Relaxed surfaces of ReF4 (I4/mmm)

Miller indices refer to the conventional cell with roughly a = 4.0 Å, c = 8.1 Å. A slab's termination, or an adsorbate's site, needn't be the most stable one. Unless it was free, the lattice is the bulk crystal's, which may come from another functional.

A (001) slab (24 F and 6 Re atoms), relaxed in r2SCAN+rVV10:
30
Lattice="5.6076 0 0 0 5.5925 0 0 0 25.9579" pbc="T T F"
F 0 0 7.304
F 2.804 2.796 7.304
F 1.402 1.398 9.141
F 4.206 1.398 9.141
F 1.402 4.194 9.141
F 4.206 4.194 9.141
Re 0 0 9.186
Re 2.804 2.796 9.186
F 0 0 11.104
F 2.804 0 11.068
F 0 2.796 11.068
F 2.804 2.796 11.104
Re 2.804 0 12.979
F 1.402 1.398 12.979
F 4.206 1.398 12.979
Re 0 2.796 12.979
F 1.402 4.194 12.979
F 4.206 4.194 12.979
F 0 0 14.854
F 2.804 0 14.89
F 0 2.796 14.89
F 2.804 2.796 14.854
Re 0 0 16.772
F 1.402 1.398 16.816
F 4.206 1.398 16.816
Re 2.804 2.796 16.772
F 1.402 4.194 16.816
F 4.206 4.194 16.816
F 0 0 18.654
F 2.804 2.796 18.654

A (102) slab (64 F and 16 Re atoms, net moment 2.6 μB), relaxed in r2SCAN+rVV10 with the first 30 atoms held:
80
Lattice="7.9197 0 0 -0.0213 10.9914 0 0 0 25.5072" pbc="T T F"
Re 0.011 2.432 11.381
F 1.991 2.432 11.381
Re 3.97 2.432 11.381
F 5.95 2.432 11.381
F 1.985 5.178 11.379
F 5.945 5.178 11.379
F 1.98 7.928 11.381
F 5.94 7.928 11.381
F 1.975 10.677 11.383
F 5.934 10.677 11.383
F 0.016 1.005 12.754
F 3.976 1.005 12.754
F 0.011 3.755 12.756
F 3.97 3.755 12.756
F 0.005 6.501 12.754
Re 1.985 6.501 12.754
F 3.965 6.501 12.754
Re 5.945 6.501 12.754
F 0 9.247 12.752
F 3.96 9.247 12.752
F 1.996 2.325 14.125
F 5.956 2.325 14.125
F 1.991 5.074 14.127
F 5.95 5.074 14.127
F 1.985 7.824 14.128
F 5.945 7.824 14.128
Re 0 10.57 14.127
F 1.98 10.57 14.127
Re 3.96 10.57 14.127
F 5.94 10.57 14.127
F 7.897 0.369 6.194
F 0.013 4.567 6.877
F 3.962 6.567 7.229
F 3.963 3.87 7.391
F 1.387 2.084 7.827
F 6.528 2.092 7.854
Re 7.916 0.865 7.977
F 1.984 5.323 8.547
F 5.949 5.322 8.534
Re 0.007 5.524 8.489
F 1.604 10.597 8.502
F 6.233 10.617 8.5
Re 3.966 5.314 8.555
F 1.892 8.013 8.621
F 6.016 8.022 8.616
F 3.951 9.39 9.832
F 0.01 3.62 9.899
F 0.011 1.015 9.998
F 3.969 1.161 9.964
F 3.968 3.853 9.999
F 3.968 6.57 9.964
Re 1.955 9.344 9.981
Re 5.944 9.346 9.981
F -0.004 6.571 10.079
F -0.01 9.292 10.095
F 3.973 3.715 15.413
F 3.96 6.43 15.429
F 0.016 0.849 15.544
F 3.976 1.015 15.498
Re 2.008 3.657 15.525
Re 5.939 3.657 15.525
F 0.01 6.43 15.543
F 0.003 9.149 15.507
F 3.966 9.389 15.613
F 0.014 3.609 15.675
F 2.07 4.979 16.893
F 5.868 4.986 16.888
F 2.306 2.384 17.006
F 5.591 2.399 17.003
Re 3.962 7.477 17.02
Re 0.002 7.687 16.952
F 1.984 7.681 16.969
F 5.94 7.676 16.965
Re 3.964 1.141 17.528
F 2.552 10.909 17.649
F 5.334 10.916 17.677
F -0.003 9.132 18.117
F 0.005 6.435 18.279
F 3.965 8.435 18.632
F 3.946 1.64 19.31

A (102) slab (128 F and 32 Re atoms, net moment 0.1 μB), relaxed in r2SCAN+rVV10:
160
Lattice="10.9914 0 0 0.0306 15.8393 0 0 0 26.8801" pbc="T T F"
F 5.572 1.57 7.083
F 5.606 14.205 7.081
F 7.182 7.913 7.252
F 4.868 6.413 7.351
F 4.864 9.407 7.364
F 6.485 3.802 8.341
F 6.496 11.974 8.359
Re 6.668 1.986 8.502
F 9.439 7.894 8.537
Re 6.69 13.791 8.511
F 0.93 3.938 8.609
F 9.261 3.905 8.645
F 0.939 11.857 8.618
F 9.268 11.892 8.645
F 6.779 15.808 8.625
F 9.377 15.812 8.585
Re 6.154 6.815 8.656
F 1.047 7.897 8.708
Re 6.155 8.998 8.66
F 1.015 15.817 8.664
F 7.662 6.241 9.662
F 7.672 9.557 9.657
F 4.867 1.931 9.944
F 7.841 1.901 9.928
F 10.592 1.958 9.937
Re 10.646 3.937 9.918
F 10.596 5.916 9.925
Re 10.679 7.895 9.926
F 10.596 9.875 9.934
Re 10.65 11.856 9.924
F 10.606 13.835 9.945
F 4.874 13.855 9.936
F 7.854 13.878 9.945
Re 10.694 15.816 9.942
F 2.359 5.912 10.033
F 5.038 5.869 10.007
F 2.372 9.875 10.019
F 5.048 9.933 10.025
F 2.256 1.979 10.078
F 2.262 13.813 10.087
F 6.477 3.921 11.271
F 9.168 3.956 11.313
F 3.652 7.896 11.344
F 9.153 7.895 11.293
F 9.163 11.832 11.32
F 6.475 11.863 11.29
F 6.459 15.815 11.325
F 9.194 15.813 11.323
Re 3.617 1.954 11.396
F 3.646 3.94 11.391
F 0.859 3.963 11.361
Re 3.643 5.911 11.427
F 0.855 7.902 11.41
F 6.352 7.899 11.415
Re 3.638 9.881 11.428
F 0.861 11.815 11.373
F 3.643 11.852 11.38
Re 3.632 13.838 11.396
F 0.883 15.818 11.407
F 3.62 15.816 11.369
F 4.981 1.949 12.731
F 7.747 1.953 12.698
Re 7.751 3.932 12.693
F 7.755 5.916 12.674
Re 7.77 7.892 12.704
F 7.742 9.87 12.671
Re 7.759 11.852 12.701
F 5.007 13.834 12.724
F 7.768 13.829 12.713
Re 7.776 15.811 12.705
F 2.204 1.965 12.822
F 10.465 1.968 12.77
F 2.219 5.91 12.802
F 4.998 5.903 12.778
F 10.493 5.923 12.767
F 2.186 9.869 12.776
F 4.977 9.889 12.797
F 10.451 9.874 12.801
F 2.23 13.834 12.836
F 10.506 13.812 12.77
F 6.316 3.932 14.044
F 9.032 3.954 14.11
F 3.569 7.877 14.083
F 6.36 7.896 14.105
F 9.087 7.892 14.079
F 9.044 11.842 14.113
F 3.549 11.863 14.102
F 6.327 11.855 14.078
F 3.565 15.816 14.149
F 6.343 15.801 14.058
F 9.072 15.798 14.11
Re 0.77 1.954 14.175
F 0.778 3.936 14.167
F 3.539 3.931 14.156
Re 0.787 5.914 14.179
F 0.804 7.895 14.209
Re 0.776 9.873 14.176
F 0.792 11.849 14.206
Re 0.795 13.833 14.187
F 0.8 15.812 14.183
F 4.927 1.95 15.511
F 7.663 1.947 15.473
Re 4.914 3.928 15.484
F 4.903 5.914 15.5
F 7.685 5.95 15.507
Re 4.908 7.884 15.452
F 2.194 9.866 15.465
F 4.894 9.869 15.536
F 7.691 9.864 15.47
Re 4.903 11.854 15.453
F 4.9 13.826 15.489
F 7.687 13.802 15.519
Re 4.929 15.812 15.484
F 2.087 1.95 15.555
F 10.344 1.953 15.557
F 2.071 5.902 15.591
F 10.375 5.934 15.56
F 10.384 9.87 15.587
F 2.069 13.845 15.609
F 10.369 13.81 15.567
F 6.284 3.952 16.793
F 6.187 11.854 16.847
F 6.29 15.786 16.802
Re 8.843 1.95 16.938
F 0.692 3.888 16.935
F 3.672 3.91 16.944
F 8.932 3.93 16.935
F 3.498 7.832 16.855
F 6.174 7.89 16.861
F 8.941 7.89 16.946
F 3.509 11.897 16.873
F 3.68 15.834 16.936
F 8.946 15.808 16.943
F 0.674 0.025 16.952
Re 8.887 5.91 16.956
Re 8.858 9.87 16.954
F 8.942 11.85 16.955
Re 8.892 13.829 16.962
F 0.874 8.209 17.223
F 0.885 11.525 17.218
F 7.531 1.949 18.216
F 10.269 5.874 18.236
Re 2.391 8.767 18.22
F 7.499 9.869 18.172
Re 2.393 10.951 18.224
F 10.277 13.86 18.236
F 1.767 1.957 18.255
F 10.161 1.954 18.295
F 7.608 5.908 18.262
F 10.098 9.872 18.343
F 7.617 13.828 18.271
Re 1.856 3.975 18.369
Re 1.878 15.779 18.378
F 2.05 5.792 18.521
F 2.061 13.964 18.539
F 3.682 8.359 19.516
F 3.678 11.352 19.529
F 1.365 9.853 19.628
F 2.943 0.356 19.797
F 2.94 3.56 19.799
